Relaxed structures from a DFT study of Cl on Se's site in free-standing monolayer 2H-MoSe2

They can include metastable forms and reference structures, such as a clean host or a free molecule. Learned potentials proposed many of the starting structures, and made any amorphous part.

A slab (ClMo36Se71, charge +1), relaxed in rev-vdW-DF2:
108
Lattice="19.8217 0 0 -9.9108 17.1661 0 0 0 19" pbc="T T F"
Se 0.001 1.908 7.82
Se 3.301 1.921 7.825
Se 6.606 1.912 7.829
Se 9.91 1.911 7.827
Se 13.216 1.913 7.827
Se 16.522 1.922 7.824
Se -1.662 4.761 7.825
Se 1.662 4.76 7.826
Se 4.958 4.77 7.832
Se 8.26 4.771 7.828
Se 11.562 4.771 7.828
Se 14.863 4.771 7.83
Se -3.307 7.627 7.829
Se 0 7.622 7.829
Se 3.307 7.626 7.83
Se 6.61 7.629 7.829
Se 9.911 7.629 7.828
Se 13.212 7.629 7.828
Se -4.958 10.489 7.828
Se -1.653 10.487 7.828
Se 1.653 10.487 7.827
Se 4.958 10.488 7.827
Se 8.261 10.487 7.827
Se 11.561 10.488 7.828
Se -6.612 13.35 7.828
Se 6.613 13.35 7.826
Se 9.912 13.347 7.83
Se -3.308 13.352 7.827
Se 0 13.351 7.826
Se 3.308 13.352 7.826
Se -8.272 16.208 7.825
Se -4.962 16.216 7.828
Se -1.654 16.215 7.826
Se 1.654 16.215 7.825
Se 4.963 16.216 7.826
Se 8.274 16.208 7.823
Mo 3.286 0.011 9.495
Mo 6.602 0.005 9.5
Mo 9.911 0.002 9.498
Mo 13.22 0.005 9.498
Mo 16.537 0.01 9.493
Mo -1.654 2.863 9.496
Mo 1.654 2.863 9.496
Mo 4.954 2.864 9.507
Mo 8.258 2.864 9.501
Mo 11.564 2.864 9.5
Mo 14.868 2.864 9.505
Mo -0.001 5.703 9.496
Mo 3.305 5.72 9.508
Mo 6.609 5.723 9.504
Mo 9.911 5.723 9.502
Mo 13.212 5.723 9.503
Mo 16.517 5.72 9.507
Mo -1.654 8.577 9.501
Mo 1.653 8.577 9.501
Mo 4.958 8.581 9.502
Mo 8.26 8.582 9.502
Mo 11.562 8.582 9.502
Mo 14.864 8.581 9.502
Mo -3.306 11.443 9.5
Mo 0 11.441 9.499
Mo 3.306 11.443 9.499
Mo 6.611 11.443 9.5
Mo 9.911 11.441 9.503
Mo 13.211 11.443 9.502
Mo -4.962 14.307 9.5
Mo -1.654 14.306 9.498
Mo 1.655 14.307 9.497
Mo 4.963 14.307 9.498
Mo 8.263 14.305 9.505
Mo 11.56 14.305 9.506
Mo -9.91 17.164 9.495
Cl -0.001 1.907 11.058
Se 3.302 1.911 11.174
Se 6.61 1.908 11.176
Se 9.911 1.908 11.173
Se 13.212 1.908 11.174
Se 16.52 1.91 11.172
Se -1.655 4.766 11.174
Se 1.653 4.766 11.175
Se 4.961 4.772 11.18
Se 8.261 4.769 11.177
Se 11.561 4.769 11.176
Se 14.861 4.771 11.179
Se -3.306 7.631 11.177
Se 0 7.619 11.17
Se 3.306 7.632 11.177
Se 6.609 7.631 11.177
Se 9.911 7.629 11.177
Se 13.212 7.63 11.177
Se -4.956 10.49 11.175
Se -1.652 10.488 11.172
Se 1.652 10.489 11.172
Se 4.957 10.491 11.174
Se 8.259 10.488 11.176
Se 11.562 10.488 11.177
Se -6.607 13.348 11.176
Se 6.607 13.349 11.174
Se 9.911 13.345 11.179
Se -3.306 13.353 11.171
Se 0.001 13.352 11.17
Se 3.307 13.354 11.17
Se -8.263 16.212 11.173
Se -4.965 16.218 11.169
Se -1.654 16.214 11.171
Se 1.655 16.214 11.17
Se 4.967 16.218 11.166
Se 8.263 16.211 11.172

A slab (ClMo36Se71, net moment 1 μB), relaxed in rev-vdW-DF2:
108
Lattice="19.8217 0 0 -9.9108 17.1661 0 0 0 19" pbc="T T F"
Se -0.002 1.908 7.836
Se 3.3 1.915 7.834
Se 6.604 1.909 7.838
Se 9.908 1.908 7.833
Se 13.21 1.909 7.827
Se 16.506 1.908 7.809
Se -1.66 4.78 7.808
Se 1.661 4.756 7.838
Se 4.955 4.765 7.842
Se 8.257 4.769 7.835
Se 11.559 4.77 7.829
Se 14.863 4.77 7.825
Se -3.307 7.633 7.827
Se 0.003 7.626 7.832
Se 3.303 7.622 7.84
Se 6.607 7.627 7.838
Se 9.909 7.63 7.835
Se 13.211 7.632 7.829
Se -4.957 10.492 7.833
Se -1.652 10.491 7.831
Se 1.653 10.49 7.833
Se 4.957 10.49 7.839
Se 8.261 10.491 7.838
Se 11.561 10.491 7.835
Se -6.61 13.353 7.838
Se -3.306 13.353 7.833
Se 0 13.352 7.833
Se 3.305 13.35 7.834
Se 6.613 13.355 7.84
Se 9.913 13.353 7.842
Se -8.267 16.211 7.834
Se -4.96 16.215 7.838
Se -1.654 16.214 7.833
Se 1.652 16.212 7.832
Se 4.96 16.212 7.832
Se 8.274 16.21 7.838
Mo 3.293 0.006 9.509
Mo 6.606 0.001 9.508
Mo 9.91 0 9.505
Mo 13.216 0.002 9.501
Mo 16.529 0.006 9.499
Mo 1.67 2.854 9.513
Mo 4.952 2.857 9.516
Mo 8.26 2.863 9.507
Mo 11.561 2.864 9.502
Mo 14.865 2.86 9.496
Mo 18.138 2.882 9.453
Mo -3.303 5.723 9.496
Mo -0.001 5.71 9.499
Mo 3.305 5.714 9.516
Mo 6.609 5.72 9.511
Mo 9.91 5.722 9.506
Mo 13.212 5.723 9.5
Mo -1.652 8.581 9.501
Mo 1.648 8.585 9.507
Mo 4.956 8.58 9.51
Mo 8.259 8.583 9.509
Mo 11.562 8.584 9.506
Mo 14.863 8.583 9.502
Mo -3.304 11.444 9.505
Mo 0 11.442 9.505
Mo 3.303 11.445 9.508
Mo 6.61 11.444 9.51
Mo 9.913 11.444 9.511
Mo 13.213 11.443 9.507
Mo -8.257 14.309 9.516
Mo -4.957 14.306 9.508
Mo -1.654 14.306 9.505
Mo 1.654 14.306 9.505
Mo 4.952 14.308 9.507
Mo 8.267 14.308 9.516
Mo -9.896 17.152 9.512
Cl 0.06 1.872 11.14
Se 3.309 1.903 11.192
Se 6.612 1.905 11.183
Se 9.914 1.908 11.177
Se 13.217 1.91 11.173
Se 16.528 1.919 11.164
Se -1.657 4.756 11.166
Se 1.649 4.767 11.18
Se 4.96 4.768 11.188
Se 8.262 4.768 11.182
Se 11.565 4.769 11.176
Se 14.866 4.768 11.167
Se -3.305 7.627 11.173
Se -0.004 7.62 11.172
Se 3.301 7.631 11.181
Se 6.608 7.629 11.183
Se 9.913 7.628 11.18
Se 13.215 7.627 11.176
Se -4.954 10.488 11.177
Se -1.652 10.487 11.175
Se 1.65 10.491 11.181
Se 4.955 10.491 11.18
Se 8.26 10.49 11.183
Se 11.565 10.488 11.182
Se -6.603 13.348 11.183
Se 9.914 13.348 11.188
Se -3.303 13.351 11.178
Se 0 13.351 11.176
Se 3.302 13.353 11.181
Se 6.605 13.353 11.181
Se -8.253 16.209 11.192
Se -4.959 16.215 11.179
Se -1.651 16.212 11.178
Se 1.655 16.215 11.175
Se 4.962 16.221 11.172
Se 8.259 16.215 11.181

A slab (ClMo36Se71, charge -1, net moment 2 μB), relaxed in rev-vdW-DF2:
108
Lattice="19.8217 0 0 -9.9108 17.1661 0 0 0 19" pbc="T T F"
Se 0.005 1.909 7.842
Se 3.312 1.91 7.819
Se 6.606 1.909 7.837
Se 9.912 1.907 7.834
Se 13.217 1.907 7.837
Se 16.512 1.909 7.816
Se -1.654 4.768 7.823
Se 1.659 4.775 7.817
Se 4.956 4.769 7.834
Se 8.259 4.769 7.833
Se 11.564 4.769 7.832
Se 14.869 4.767 7.834
Se -3.302 7.627 7.835
Se 0.001 7.629 7.832
Se 3.304 7.628 7.837
Se 6.608 7.629 7.833
Se 9.911 7.63 7.834
Se 13.214 7.628 7.832
Se -4.955 10.491 7.834
Se -1.652 10.492 7.83
Se 1.652 10.493 7.831
Se 4.955 10.491 7.834
Se 8.26 10.491 7.832
Se 11.561 10.491 7.832
Se -6.609 13.354 7.835
Se -3.302 13.351 7.83
Se 0 13.352 7.834
Se 3.302 13.351 7.83
Se 6.608 13.353 7.837
Se 9.91 13.354 7.834
Se -8.261 16.211 7.824
Se -4.956 16.214 7.832
Se -1.65 16.212 7.831
Se 1.65 16.212 7.83
Se 4.957 16.213 7.834
Se 8.256 16.204 7.815
Mo 3.301 0.007 9.5
Mo 16.529 0.005 9.5
Mo 1.7 2.892 9.484
Mo 4.948 2.862 9.507
Mo 8.264 2.866 9.504
Mo 11.56 2.865 9.504
Mo 14.877 2.858 9.507
Mo 18.125 2.873 9.485
Mo -3.3 5.715 9.505
Mo 0.005 5.715 9.5
Mo 3.3 5.716 9.507
Mo 6.609 5.723 9.505
Mo 9.911 5.719 9.505
Mo 13.215 5.722 9.504
Mo -1.645 8.589 9.503
Mo 1.646 8.59 9.503
Mo 4.962 8.585 9.504
Mo 8.257 8.585 9.505
Mo 11.566 8.585 9.504
Mo 14.861 8.583 9.503
Mo -3.301 11.446 9.504
Mo 0 11.44 9.503
Mo 3.302 11.446 9.505
Mo 6.609 11.439 9.504
Mo 9.911 11.445 9.505
Mo 13.212 11.44 9.504
Mo -8.264 14.312 9.506
Mo -4.947 14.308 9.503
Mo -1.655 14.307 9.503
Mo 1.656 14.308 9.503
Mo 4.946 14.306 9.503
Mo 8.261 14.315 9.507
Mo 9.895 17.119 9.485
Mo -3.301 17.158 9.503
Mo 0.001 17.164 9.505
Mo 3.3 17.157 9.503
Cl 0.003 1.907 11.12
Se 3.306 1.908 11.179
Se 6.608 1.905 11.173
Se 9.912 1.907 11.175
Se 13.215 1.904 11.173
Se 16.517 1.905 11.183
Se -1.651 4.764 11.172
Se 1.653 4.771 11.181
Se 4.957 4.77 11.176
Se 8.259 4.769 11.177
Se 11.564 4.769 11.177
Se 14.868 4.768 11.175
Se -3.301 7.63 11.172
Se 0 7.625 11.171
Se 3.302 7.632 11.173
Se 6.608 7.629 11.177
Se 9.912 7.63 11.175
Se 13.215 7.628 11.176
Se -4.955 10.491 11.174
Se -1.651 10.492 11.177
Se 1.651 10.492 11.177
Se 4.955 10.491 11.175
Se 8.26 10.491 11.177
Se 11.562 10.491 11.176
Se -6.605 13.353 11.172
Se -3.302 13.351 11.177
Se 0 13.352 11.173
Se 3.302 13.351 11.178
Se 6.604 13.353 11.173
Se 9.911 13.352 11.176
Se -8.263 16.215 11.172
Se -4.959 16.215 11.171
Se -1.65 16.211 11.177
Se 1.651 16.211 11.178
Se 4.961 16.216 11.17
Se 8.255 16.21 11.185
